Relaxed structures: I-42m NiSi3P4(102) on Pbcn MgNb2O6(010)

1 cell of NiSi3P4(102) on 1 of MgNb2O6(010), with [010] along [001]; the film is strained by −2.7% and −3.0% in the plane and +2.3% along its normal. The learned potential PET-MAD placed the film on the substrate, for up to three pairs of terminations. DFT then relaxed up to 6 Å on each side of the interface, with the rest of the substrate held and the rest of the film rigid, and the same atoms of each slab alone.

The interface (14 Mg, 28 Nb, 13 Ni, 84 O, 52 P and 39 Si atoms), relaxed in r2SCAN+rVV10:
230
Lattice="5.0143 0 0 0 14.1566 0 0 0 57.6" pbc="T T F"
O 0.018 1.332 6.95
O 2.479 12.821 6.952
O 2.7 3.507 7.09
O 4.681 5.862 7.117
O 2.834 8.294 7.112
O 4.818 10.651 7.093
Mg 1.251 7.076 7.622
Nb 1.281 2.305 7.759
Nb 1.22 11.848 7.767
Nb 3.724 4.78 8.18
Nb 3.792 9.37 8.177
Mg 3.756 14.154 8.192
O 2.195 1.081 8.727
O 0.283 3.611 8.708
O 2.144 5.727 8.703
O 0.36 8.429 8.7
O 2.223 10.541 8.709
O 0.307 13.076 8.732
O 4.62 1.171 9.919
O 4.645 5.752 9.879
O 2.875 8.401 9.876
O 2.895 12.981 9.915
O 2.84 3.604 9.978
O 4.681 10.553 9.979
Mg 1.252 0 10.255
Nb 1.215 4.846 10.387
Nb 1.291 9.312 10.385
Nb 3.757 2.258 11.072
Nb 3.764 11.9 11.07
Mg 3.76 7.078 11.189
O 0.381 3.473 11.465
O 2.065 5.968 11.508
O 0.443 8.188 11.508
O 2.128 10.684 11.463
O 2.158 1.335 11.554
O 0.349 12.822 11.555
O 4.654 1.344 12.74
O 2.867 12.812 12.74
O 2.911 3.456 12.842
O 4.572 5.958 12.785
O 2.949 8.199 12.785
O 4.611 10.701 12.842
Mg 1.254 7.078 13.078
Nb 1.264 2.256 13.189
Nb 1.244 11.901 13.189
Nb 3.771 4.822 13.934
Nb 3.751 9.334 13.934
Mg 3.761 0 14.045
O 2.065 1.121 14.338
O 0.403 3.622 14.281
O 2.104 10.534 14.281
O 0.442 13.036 14.338
O 2.147 5.734 14.383
O 0.36 8.423 14.383
O 4.572 1.121 15.627
O 4.654 5.734 15.582
O 2.867 8.423 15.582
O 2.949 13.036 15.627
O 2.911 3.622 15.685
O 4.611 10.534 15.685
Mg 1.254 0 15.92
Nb 1.264 4.822 16.031
Nb 1.244 9.334 16.031
Nb 3.771 2.256 16.776
Nb 3.751 11.901 16.776
Mg 3.761 7.078 16.887
O 0.403 3.456 17.123
O 2.104 10.701 17.123
O 2.147 1.344 17.225
O 2.065 5.958 17.18
O 0.442 8.199 17.18
O 0.36 12.812 17.225
O 4.654 1.344 18.424
O 2.867 12.812 18.424
O 2.911 3.456 18.527
O 4.572 5.958 18.469
O 2.949 8.199 18.469
O 4.611 10.701 18.527
Mg 1.254 7.078 18.763
Nb 1.264 2.256 18.873
Nb 1.244 11.901 18.873
Nb 3.771 4.822 19.619
Nb 3.751 9.334 19.619
Mg 3.761 0 19.729
O 2.065 1.121 20.022
O 0.403 3.622 19.965
O 2.104 10.534 19.965
O 0.442 13.036 20.022
O 2.147 5.734 20.067
O 0.36 8.423 20.067
O 4.58 1.127 21.258
O 2.896 3.648 21.338
O 4.66 5.759 21.291
O 2.868 8.41 21.29
O 2.92 12.995 21.254
O 4.586 10.475 21.401
Mg 1.244 14.123 21.583
Nb 1.276 4.889 21.722
Nb 1.244 9.319 21.749
Nb 3.753 2.265 22.371
Nb 3.673 11.869 22.442
O 0.41 3.455 22.745
Mg 3.813 7.129 22.693
O 0.274 12.786 22.775
O 2.166 1.3 22.912
O 2.125 5.943 22.925
O 2.054 10.666 22.874
O 0.525 8.184 22.955
O 4.592 1.449 24.021
O 2.803 12.83 24.016
O 2.863 3.491 24.148
O 4.684 5.962 24.301
O 3.131 8.155 24.357
O 4.606 10.736 24.382
Nb 1.22 2.341 24.453
Mg 1.421 7.04 24.581
Nb 1.09 12.042 24.559
Mg 3.607 0.102 25.057
Nb 3.8 4.729 25.295
O 0.337 13.454 25.274
O 0.366 3.582 25.487
Nb 4.213 9.133 25.503
O 2.038 1.325 25.903
O 2.032 5.525 25.949
O 0.841 8.454 25.895
O 1.756 11.535 26.284
Ni 2.452 8.536 27.43
Si 2.464 1.584 27.541
P 3.887 6.853 27.469
Si 2.327 5.343 27.624
P 3.553 3.493 27.656
P 3.723 10.254 27.722
Si 2.41 11.981 27.711
P 3.664 13.868 27.659
P 1.07 1.653 29.337
P 1.311 8.565 29.338
Ni 4.765 3.304 29.42
P 0.993 5.023 29.432
Si 4.84 6.892 29.472
Si 4.954 10.285 29.526
Si 4.923 13.917 29.493
P 1.192 12.103 29.579
P 3.676 3.318 31.237
Si 2.327 1.545 31.262
Si 2.327 5.069 31.264
Si 2.381 8.596 31.332
P 3.64 10.426 31.323
Ni 2.388 12.135 31.338
P 3.61 13.866 31.325
P 3.685 6.816 31.412
P 1.196 12.14 33.1
Si 4.864 3.295 33.178
P 1.112 5.131 33.161
Ni 4.848 6.828 33.179
P 1.109 8.526 33.195
Si 4.864 10.364 33.18
Si 4.88 13.908 33.177
P 1.195 1.519 33.258
Ni 2.34 1.514 35.047
Si 2.356 5.05 35.048
P 3.704 6.826 34.968
Si 2.373 8.594 35.045
Si 2.357 12.137 35.045
P 3.619 13.974 35.028
P 3.616 3.213 35.063
P 3.702 10.362 35.125
P 1.196 1.513 36.835
Si 4.88 3.281 36.912
Si 4.864 6.824 36.913
P 1.112 8.66 36.896
Ni 4.848 10.357 36.914
P 1.109 12.056 36.93
Si 4.864 13.893 36.915
P 1.195 5.049 36.993
P 3.704 10.356 38.703
Si 2.357 1.51 38.78
P 3.619 3.347 38.763
Ni 2.34 5.044 38.782
P 3.616 6.742 38.798
Si 2.356 8.58 38.783
Si 2.373 12.124 38.78
P 3.702 13.892 38.86
P 1.196 5.042 40.57
Si 4.88 6.81 40.647
Si 4.864 10.353 40.648
P 1.112 12.19 40.631
Ni 4.848 13.887 40.649
P 1.109 1.429 40.665
Si 4.864 3.266 40.65
P 1.195 8.578 40.728
P 3.704 13.885 42.438
Si 2.373 1.497 42.515
Si 2.357 5.04 42.515
P 3.619 6.876 42.498
Ni 2.34 8.573 42.517
P 3.616 10.272 42.533
Si 2.356 12.109 42.518
P 3.702 3.265 42.595
P 1.196 8.571 44.305
P 1.112 1.562 44.366
Ni 4.848 3.26 44.384
P 1.109 4.958 44.4
Si 4.864 6.796 44.385
Si 4.88 10.34 44.382
Si 4.864 13.883 44.383
P 1.195 12.108 44.463
Si 2.411 1.501 46.24
P 3.73 3.305 46.205
Ni 2.43 12.111 46.153
Si 2.315 5.032 46.276
P 3.676 6.785 46.322
Si 2.313 8.544 46.25
P 3.631 10.364 46.254
P 3.676 13.831 46.275
P 1.28 12.154 47.925
P 1.051 5.175 48.139
P 1.083 8.429 48.139
Si 4.966 10.388 48.122
P 1.27 1.467 48.171
Si 4.862 3.22 48.234
Si 4.854 13.877 48.23
Ni 4.522 6.824 48.371
Ni 2.988 1.463 49.404
Si 2.992 5.229 49.353
Si 2.99 8.398 49.353
P 3.822 10.351 50.014
Si 2.287 12.071 49.971
P 3.781 3.324 50.134
P 3.767 13.765 50.146
P 3.587 6.823 50.691

The strained slab of I-42m NiSi3P4(102) alone (13 Ni, 52 P and 39 Si atoms), relaxed in r2SCAN+rVV10:
104
Lattice="5.0143 0 0 0 14.1566 0 0 0 38.4" pbc="T T F"
P 3.649 3.314 7.302
P 3.859 6.798 7.784
P 3.591 10.584 7.822
P 3.64 13.961 8.038
Si 2.982 4.938 8.599
Ni 3.083 8.651 8.633
Si 2.925 1.817 8.67
Si 2.711 12.167 9.07
Ni 4.482 3.32 9.596
Si 4.821 6.92 9.739
Si 4.662 10.117 9.706
P 1.031 4.948 9.843
P 1.284 8.599 9.799
P 1.04 1.749 9.877
Si 4.868 13.979 9.883
P 0.831 12.036 10.111
P 3.661 3.347 11.642
Ni 2.389 12.142 11.594
Si 2.294 5.082 11.71
P 3.627 10.384 11.724
P 3.567 13.919 11.747
Si 2.292 1.598 11.755
P 3.71 6.801 11.782
Si 2.361 8.577 11.756
P 1.189 12.141 13.519
Si 4.856 3.296 13.596
P 1.104 5.132 13.579
Ni 4.84 6.829 13.598
P 1.101 8.527 13.614
Si 4.856 10.365 13.599
Si 4.873 13.909 13.596
P 1.188 1.52 13.676
P 3.696 6.827 15.386
P 3.611 13.975 15.447
Ni 2.333 1.515 15.465
P 3.608 3.214 15.481
Si 2.349 5.051 15.466
Si 2.365 8.595 15.463
P 3.695 10.363 15.544
Si 2.349 12.139 15.464
P 1.189 1.514 17.254
Si 4.873 3.282 17.331
Si 4.856 6.825 17.331
P 1.104 8.661 17.314
Ni 4.84 10.358 17.333
P 1.101 12.057 17.349
Si 4.856 13.894 17.334
P 1.188 5.05 17.411
P 3.696 10.357 19.121
Si 2.349 1.511 19.199
P 3.611 3.348 19.182
Ni 2.333 5.045 19.2
P 3.608 6.743 19.216
Si 2.349 8.581 19.201
Si 2.365 12.125 19.198
P 3.695 13.893 19.279
P 1.189 5.043 20.989
P 1.104 12.191 21.049
P 1.101 1.43 21.084
Si 4.856 3.267 21.069
Si 4.873 6.811 21.066
P 1.188 8.579 21.146
Si 4.856 10.354 21.066
Ni 4.84 13.888 21.068
Si 2.365 1.498 22.933
Si 2.349 5.041 22.934
P 3.611 6.877 22.917
Ni 2.333 8.574 22.935
Si 2.349 12.11 22.936
P 3.696 13.886 22.856
P 3.695 3.266 23.014
P 3.608 10.273 22.951
P 1.189 8.572 24.724
P 1.104 1.563 24.784
Ni 4.84 3.261 24.803
P 1.101 4.959 24.819
Si 4.856 6.797 24.804
Si 4.873 10.341 24.801
Si 4.856 13.884 24.801
P 1.188 12.109 24.881
P 3.723 3.306 26.624
Ni 2.423 12.112 26.571
Si 2.403 1.502 26.658
Si 2.307 5.033 26.694
P 3.669 6.786 26.741
Si 2.305 8.545 26.669
P 3.623 10.365 26.672
P 3.668 13.832 26.694
P 1.273 12.155 28.344
Si 4.958 10.389 28.541
P 1.262 1.468 28.589
P 1.043 5.176 28.558
P 1.075 8.43 28.557
Si 4.847 13.878 28.648
Si 4.855 3.221 28.652
Ni 4.515 6.825 28.79
Ni 2.981 1.464 29.822
Si 2.984 5.23 29.771
Si 2.982 8.399 29.772
P 3.814 10.352 30.432
Si 2.279 12.072 30.39
P 3.773 3.325 30.552
P 3.759 13.766 30.564
P 3.58 6.824 31.109
